Relaxed structures from a DFT study of CH3C(N)NC(CH2)CO adsorbed on Cu(111)

They can include metastable forms and reference structures, such as a clean host or a free molecule. Learned potentials proposed many of the starting structures, and made any amorphous part.

A slab (C5Cu64H5N2O), relaxed in rev-vdW-DF2 with the first 32 atoms held:
77
Lattice="10.2041 0 0 -5.102 8.837 0 0 0 25" pbc="T T F"
Cu 1.276 0.736 6
Cu 3.826 0.736 6
Cu 6.378 0.736 6
Cu 8.929 0.736 6
Cu 0 2.946 6
Cu 2.551 2.946 6
Cu 5.102 2.946 6
Cu 7.653 2.946 6
Cu -1.276 5.155 6
Cu 1.275 5.155 6
Cu 3.826 5.155 6
Cu 6.378 5.155 6
Cu -2.551 7.364 6
Cu 0 7.364 6
Cu 2.551 7.364 6
Cu 5.102 7.364 6
Cu 0 0 8.083
Cu 2.551 0 8.083
Cu 5.102 0 8.083
Cu 7.653 0 8.083
Cu -1.276 2.209 8.083
Cu 1.275 2.209 8.083
Cu 3.826 2.209 8.083
Cu 6.378 2.209 8.083
Cu -2.551 4.418 8.083
Cu 0 4.418 8.083
Cu 2.551 4.418 8.083
Cu 5.102 4.418 8.083
Cu -3.827 6.628 8.083
Cu -1.276 6.628 8.083
Cu 1.276 6.628 8.083
Cu 3.826 6.628 8.083
Cu -0.022 1.48 10.135
Cu -1.313 3.681 10.131
Cu 1.249 3.698 10.132
Cu 3.802 3.695 10.142
Cu -2.581 5.916 10.143
Cu 2.524 5.923 10.124
Cu 5.083 5.905 10.145
Cu 3.79 8.134 10.128
Cu 2.537 1.475 10.157
Cu 5.055 1.476 10.164
Cu 7.617 1.53 10.199
Cu 6.362 3.69 10.166
Cu -0.026 5.935 10.16
Cu -3.832 8.11 10.161
Cu -1.295 8.106 10.244
Cu 1.232 8.122 10.159
Cu -1.236 5.15 12.096
Cu 1.221 0.766 12.211
Cu 6.352 0.797 12.193
Cu 8.892 0.775 12.208
Cu 0.001 2.939 12.172
Cu 2.506 2.983 12.204
Cu 5.026 2.957 12.181
Cu 1.279 5.159 12.168
Cu 3.774 5.179 12.19
Cu 6.247 5.2 12.204
Cu 2.552 7.393 12.192
Cu 5.014 7.414 12.191
Cu 3.763 0.786 12.331
Cu -2.681 7.384 12.268
Cu 0.093 7.386 12.343
Cu 7.623 2.945 12.446
N -2.638 4.614 13.499
N -2.084 6.796 14.128
C 3.735 0.273 14.246
C -2.045 5.427 14.356
C -1.033 7.615 14.4
C 0.315 7.297 14.556
H 0.627 6.274 14.767
H 1.004 8.086 14.864
O 3.599 1.006 15.188
H -0.556 4.261 15.386
C -1.441 4.874 15.621
H -2.177 4.206 16.09
H -1.157 5.663 16.326

A slab (C5Cu64H5N2O), relaxed in rev-vdW-DF2 with the first 32 atoms held:
77
Lattice="10.2041 0 0 -5.102 8.837 0 0 0 25" pbc="T T F"
Cu 1.276 0.736 6
Cu 3.826 0.736 6
Cu 6.378 0.736 6
Cu 8.929 0.736 6
Cu 0 2.946 6
Cu 2.551 2.946 6
Cu 5.102 2.946 6
Cu 7.653 2.946 6
Cu -1.276 5.155 6
Cu 1.275 5.155 6
Cu 3.826 5.155 6
Cu 6.378 5.155 6
Cu -2.551 7.364 6
Cu 0 7.364 6
Cu 2.551 7.364 6
Cu 5.102 7.364 6
Cu 0 0 8.083
Cu 2.551 0 8.083
Cu 5.102 0 8.083
Cu 7.653 0 8.083
Cu -1.276 2.209 8.083
Cu 1.275 2.209 8.083
Cu 3.826 2.209 8.083
Cu 6.378 2.209 8.083
Cu -2.551 4.418 8.083
Cu 0 4.418 8.083
Cu 2.551 4.418 8.083
Cu 5.102 4.418 8.083
Cu -3.827 6.628 8.083
Cu -1.276 6.628 8.083
Cu 1.276 6.628 8.083
Cu 3.826 6.628 8.083
Cu 2.527 1.514 10.146
Cu 5.071 1.503 10.131
Cu 6.353 3.693 10.133
Cu -2.576 5.911 10.14
Cu -0.027 5.905 10.141
Cu 5.068 5.897 10.143
Cu -1.305 8.13 10.123
Cu 1.254 8.109 10.149
Cu -0.044 1.476 10.159
Cu 7.648 1.47 10.178
Cu -1.292 3.688 10.16
Cu 1.257 3.681 10.171
Cu 3.784 3.732 10.229
Cu 2.536 5.9 10.162
Cu -3.856 8.133 10.15
Cu 3.796 8.115 10.155
Cu 5.153 7.373 12.141
Cu 1.271 0.789 12.208
Cu 3.811 0.75 12.185
Cu 6.298 0.776 12.195
Cu -0.05 2.931 12.242
Cu 5.093 2.97 12.211
Cu 7.611 2.968 12.212
Cu -1.308 5.16 12.213
Cu 1.194 5.164 12.165
Cu 6.392 5.152 12.18
Cu -2.556 7.387 12.185
Cu -0.07 7.381 12.193
Cu 2.404 7.407 12.212
Cu 8.836 0.742 12.31
Cu 2.573 3.013 12.295
Cu 3.826 5.16 12.418
N 3.696 6.774 13.49
C 0.947 1.744 13.945
N 9.398 0.086 14.143
O 1.762 2.571 14.389
C 4.311 7.585 14.364
C -0.017 1 14.846
H 5.288 5.946 15.318
C 5.012 6.981 15.552
H -4.302 7.557 15.838
C -0.071 1.293 16.159
H 4.329 6.963 16.416
H 0.596 2.056 16.562
H 9.423 0.807 16.828

A slab (C5Cu64H5N2O), relaxed in rev-vdW-DF2 with the first 32 atoms held:
77
Lattice="10.2041 0 0 -5.102 8.837 0 0 0 25" pbc="T T F"
Cu 1.276 0.736 6
Cu 3.826 0.736 6
Cu 6.378 0.736 6
Cu 8.929 0.736 6
Cu 0 2.946 6
Cu 2.551 2.946 6
Cu 5.102 2.946 6
Cu 7.653 2.946 6
Cu -1.276 5.155 6
Cu 1.275 5.155 6
Cu 3.826 5.155 6
Cu 6.378 5.155 6
Cu -2.551 7.364 6
Cu 0 7.364 6
Cu 2.551 7.364 6
Cu 5.102 7.364 6
Cu 0 0 8.083
Cu 2.551 0 8.083
Cu 5.102 0 8.083
Cu 7.653 0 8.083
Cu -1.276 2.209 8.083
Cu 1.275 2.209 8.083
Cu 3.826 2.209 8.083
Cu 6.378 2.209 8.083
Cu -2.551 4.418 8.083
Cu 0 4.418 8.083
Cu 2.551 4.418 8.083
Cu 5.102 4.418 8.083
Cu -3.827 6.628 8.083
Cu -1.276 6.628 8.083
Cu 1.276 6.628 8.083
Cu 3.826 6.628 8.083
Cu -0.033 1.481 10.136
Cu 2.529 1.49 10.141
Cu 5.081 1.485 10.13
Cu 1.25 3.698 10.14
Cu 6.357 3.707 10.147
Cu 1.248 8.106 10.123
Cu 3.808 8.107 10.134
Cu 7.623 1.506 10.166
Cu -1.309 3.704 10.154
Cu 3.804 3.72 10.169
Cu -2.573 5.914 10.178
Cu -0.046 5.892 10.175
Cu 2.544 5.899 10.164
Cu 5.066 5.9 10.178
Cu -3.845 8.104 10.161
Cu -1.317 8.108 10.167
Cu 6.338 0.73 12.195
Cu 8.896 0.743 12.198
Cu 1.242 0.799 12.18
Cu 3.807 0.779 12.196
Cu -0.01 2.944 12.185
Cu 5.051 2.919 12.16
Cu 2.506 2.951 12.21
Cu 1.247 5.162 12.193
Cu 6.281 5.202 12.192
Cu -0.01 7.387 12.198
Cu 2.494 7.398 12.18
Cu 5.024 7.424 12.232
Cu 7.622 2.881 12.262
Cu -1.228 5.175 12.323
Cu -2.519 7.461 12.272
Cu 3.731 5.119 12.387
N 7.572 4.428 13.443
C 5.854 6.731 13.873
O -3.284 7.242 14.274
C 3.835 5.366 14.509
H 3.224 6.274 14.536
C 5.239 5.535 14.585
C 7.29 4.41 14.761
H 3.421 4.511 15.048
N 6.079 4.712 15.221
H -1.268 3.157 15.351
C -1.862 3.993 15.746
H -1.177 4.842 15.906
H 7.89 3.723 16.706

A slab (C5Cu64H5N2O), relaxed in rev-vdW-DF2 with the first 32 atoms held:
77
Lattice="10.2041 0 0 -5.102 8.837 0 0 0 25" pbc="T T F"
Cu 1.276 0.736 6
Cu 3.826 0.736 6
Cu 6.378 0.736 6
Cu 8.929 0.736 6
Cu 0 2.946 6
Cu 2.551 2.946 6
Cu 5.102 2.946 6
Cu 7.653 2.946 6
Cu -1.276 5.155 6
Cu 1.275 5.155 6
Cu 3.826 5.155 6
Cu 6.378 5.155 6
Cu -2.551 7.364 6
Cu 0 7.364 6
Cu 2.551 7.364 6
Cu 5.102 7.364 6
Cu 0 0 8.083
Cu 2.551 0 8.083
Cu 5.102 0 8.083
Cu 7.653 0 8.083
Cu -1.276 2.209 8.083
Cu 1.275 2.209 8.083
Cu 3.826 2.209 8.083
Cu 6.378 2.209 8.083
Cu -2.551 4.418 8.083
Cu 0 4.418 8.083
Cu 2.551 4.418 8.083
Cu 5.102 4.418 8.083
Cu -3.827 6.628 8.083
Cu -1.276 6.628 8.083
Cu 1.276 6.628 8.083
Cu 3.826 6.628 8.083
Cu -0.027 1.504 10.13
Cu 2.525 1.488 10.136
Cu 5.084 1.493 10.144
Cu 7.627 1.485 10.136
Cu -1.304 3.723 10.149
Cu 1.249 3.708 10.134
Cu -2.594 5.891 10.141
Cu 2.527 5.902 10.136
Cu -3.843 8.106 10.149
Cu 3.802 8.119 10.137
Cu 3.824 3.678 10.189
Cu 6.33 3.691 10.215
Cu -0.032 5.944 10.178
Cu 5.089 5.898 10.176
Cu -1.3 8.113 10.153
Cu 1.238 8.117 10.164
Cu 1.219 0.76 12.187
Cu 3.723 0.78 12.153
Cu 6.438 0.763 12.199
Cu 8.928 0.761 12.192
Cu -0.033 2.985 12.206
Cu 2.462 2.988 12.196
Cu 7.679 2.977 12.172
Cu -1.304 5.21 12.234
Cu 1.25 5.179 12.204
Cu 3.772 5.168 12.214
Cu -2.618 7.355 12.203
Cu 2.555 7.37 12.187
Cu 5.049 7.399 12.2
Cu 6.282 5.123 12.287
Cu 0.023 7.399 12.315
Cu 5.029 2.971 12.429
N 5.19 1.37 13.531
C -2.29 6.393 13.934
N -0.538 8.049 14.142
C 4.557 0.549 14.378
O -3.106 5.561 14.37
C -1.331 7.132 14.839
H 3.6 2.19 15.35
C 3.843 1.143 15.565
H 2.929 0.585 15.813
C -1.286 6.84 16.154
H 4.502 1.119 16.447
H -1.956 6.079 16.553
H -0.583 7.329 16.828

A slab (C5Cu64H5N2O), relaxed in rev-vdW-DF2 with the first 32 atoms held:
77
Lattice="10.2041 0 0 -5.102 8.837 0 0 0 25" pbc="T T F"
Cu 1.276 0.736 6
Cu 3.826 0.736 6
Cu 6.378 0.736 6
Cu 8.929 0.736 6
Cu 0 2.946 6
Cu 2.551 2.946 6
Cu 5.102 2.946 6
Cu 7.653 2.946 6
Cu -1.276 5.155 6
Cu 1.275 5.155 6
Cu 3.826 5.155 6
Cu 6.378 5.155 6
Cu -2.551 7.364 6
Cu 0 7.364 6
Cu 2.551 7.364 6
Cu 5.102 7.364 6
Cu 0 0 8.083
Cu 2.551 0 8.083
Cu 5.102 0 8.083
Cu 7.653 0 8.083
Cu -1.276 2.209 8.083
Cu 1.275 2.209 8.083
Cu 3.826 2.209 8.083
Cu 6.378 2.209 8.083
Cu -2.551 4.418 8.083
Cu 0 4.418 8.083
Cu 2.551 4.418 8.083
Cu 5.102 4.418 8.083
Cu -3.827 6.628 8.083
Cu -1.276 6.628 8.083
Cu 1.276 6.628 8.083
Cu 3.826 6.628 8.083
Cu -0.027 1.484 10.134
Cu 2.53 1.487 10.144
Cu 7.625 1.489 10.139
Cu -1.304 3.705 10.148
Cu 1.257 3.701 10.14
Cu 6.351 3.689 10.13
Cu 2.507 5.905 10.134
Cu 5.071 5.912 10.121
Cu 1.222 8.105 10.144
Cu 3.786 8.115 10.123
Cu 5.082 1.511 10.186
Cu 3.836 3.684 10.196
Cu -2.568 5.93 10.196
Cu -0.05 5.904 10.181
Cu -3.832 8.113 10.168
Cu -1.306 8.102 10.199
Cu 6.244 5.2 12.111
Cu 6.344 0.712 12.182
Cu 8.896 0.742 12.187
Cu 1.223 0.792 12.202
Cu 3.805 0.795 12.194
Cu -0.002 2.936 12.187
Cu 7.645 2.894 12.187
Cu 2.523 2.969 12.217
Cu 1.247 5.157 12.21
Cu 3.733 5.198 12.193
Cu 2.524 7.383 12.195
Cu 5.023 7.399 12.169
Cu -1.281 5.099 12.257
Cu -0.003 7.371 12.31
Cu -2.661 7.484 12.341
Cu 5.042 2.962 12.463
N 6.528 3.73 13.534
N -2.054 5.31 14.124
C -0.425 7.101 14.228
C 6.953 4.651 14.377
C -1.879 6.633 14.389
C -2.836 7.634 14.552
H -3.876 7.384 14.769
H -2.504 8.628 14.857
O 0.277 7.376 15.164
H 5.221 5.355 15.448
C 6.2 4.897 15.66
H 6.003 3.926 16.134
H 6.756 5.54 16.352
